Relaxed crystal structures

BaAg4Al6 (P-6m2), relaxed in r2SCAN:
{"group": "P-6m2", "cell": {"a": 7.518, "c": 4.348}, "sites": [["Ba", "1a", 0, 0, 0], ["Ag", "1c", "1/3", "2/3", 0], ["Ag", "3k", 0.7951, 0.2049, 0.5], ["Al", "3j", 0.5379, 0.4621, 0], ["Al", "3k", 0.2071, 0.7929, 0.5]]}

Sm4Ag3Zn (P4/mmm), relaxed in r2SCAN:
{"group": "P4/mmm", "cell": {"a": 3.679, "c": 14.583}, "sites": [["Sm", "2g", 0, 0, 0.126], ["Sm", "2g", 0, 0, 0.3797], ["Ag", "1c", 0.5, 0.5, 0], ["Ag", "2h", 0.5, 0.5, 0.2526], ["Zn", "1d", 0.5, 0.5, 0.5]]}

BaCaAg3 (Cmcm), relaxed in r2SCAN:
{"group": "Cmcm", "cell": {"a": 4.25, "b": 28.364, "c": 4.737}, "sites": [["Ba", "4c", 0, 0.0758, 0.25], ["Ca", "4c", 0, 0.7926, 0.25], ["Ag", "4c", 0, 0.3738, 0.25], ["Ag", "4c", 0, 0.4737, 0.25], ["Ag", "4c", 0, 0.6805, 0.25]]}

Ba5Ag2 (C2/c), relaxed in r2SCAN:
{"group": "C2/c", "cell": {"a": 19.852, "b": 7.871, "c": 8.698, "beta": 97.5}, "sites": [["Ba", "4e", 0, 0.0736, 0.25], ["Ba", "8f", 0.0942, 0.3999, 0.9214], ["Ba", "8f", 0.2151, 0.075, 0.3171], ["Ag", "8f", 0.1094, 0.1981, 0.5802]]}

Ag8Al (P-31m), relaxed in r2SCAN:
{"group": "P-31m", "cell": {"a": 5.001, "c": 7.076}, "sites": [["Al", "1a", 0, 0, 0], ["Ag", "2c", "1/3", "2/3", 0], ["Ag", "6k", 0.3295, 0, 0.3314]]}
